Relaxed point defects in HfZr2S6 (P-31m)

Each is one defect in a periodic cell, named by the atoms that it adds and removes. Nearby atoms may have rearranged, and its site needn't be the most stable one. Unless it was free, the lattice is the bulk crystal's, which may come from another functional.

One S vacancy (Hf8S47Zr16, net moment 0.8 μB), relaxed in r2SCAN+rVV10:
71
Lattice="0 0 -11.7345 -6.3387 -10.9789 0 -6.3387 10.9789 0" pbc="T T T"
Hf -3.146 -5.41 -11.727
Zr -6.272 -3.721 -11.722
Zr -3.264 -1.845 -11.723
Zr -3.264 1.845 -11.723
Zr -6.272 3.721 -11.722
Hf -3.146 5.41 -11.727
S -10.49 -3.632 -10.354
S -7.462 -1.84 -10.351
S -7.462 1.84 -10.351
S -10.49 3.632 -10.354
S -7.393 -5.539 -10.286
S -1.041 -1.738 -10.346
S -4.309 0 -10.283
S -1.041 1.738 -10.346
S -7.393 5.539 -10.286
S -4.209 -3.683 -10.234
S -4.209 3.683 -10.234
S -11.63 -1.812 -7.357
S -8.436 0 -7.356
S -11.63 1.812 -7.357
S -5.262 -5.49 -7.342
S -8.459 -3.68 -7.342
S -2.124 -3.672 -7.341
S -5.294 -1.817 -7.342
S -2.101 0 -7.341
S -5.294 1.817 -7.342
S -8.459 3.68 -7.342
S -2.124 3.672 -7.341
S -5.262 5.49 -7.342
Zr -6.339 -7.321 -5.907
Hf -3.169 -5.488 -5.897
Zr -6.339 -3.662 -5.898
Zr -9.508 -1.832 -5.907
Zr -3.173 -1.829 -5.896
Hf -6.342 0 -5.907
Hf -0.003 0 -5.908
Zr -9.508 1.832 -5.907
Zr -3.173 1.829 -5.896
Zr -6.339 3.662 -5.898
Hf -3.169 5.488 -5.897
Zr -6.339 7.321 -5.907
S -7.381 -9.167 -4.46
S -4.219 -7.309 -4.459
S -7.411 -5.496 -4.459
S -4.218 -3.676 -4.454
S -7.391 -1.811 -4.46
S -10.584 0 -4.468
S -4.253 0 -4.458
S -7.391 1.811 -4.46
S -4.218 3.676 -4.454
S -7.411 5.496 -4.459
S -4.219 7.309 -4.459
S -7.381 9.167 -4.46
S -8.39 -3.811 -1.569
S -2.256 0 -1.582
S -8.39 3.811 -1.569
S -5.252 -5.504 -1.455
S -2.12 -3.655 -1.454
S -5.316 -1.819 -1.456
S -5.316 1.819 -1.456
S -2.12 3.655 -1.454
S -5.252 5.504 -1.455
S -11.592 -1.733 -1.401
S -8.508 0 -1.431
S -11.592 1.733 -1.401
Zr -9.356 -2.085 -0.242
Hf -0.316 0 -0.236
Zr -9.356 2.085 -0.242
Zr -6.327 -7.353 -0.003
Hf -6.379 0 -0.015
Zr -6.327 7.353 -0.003
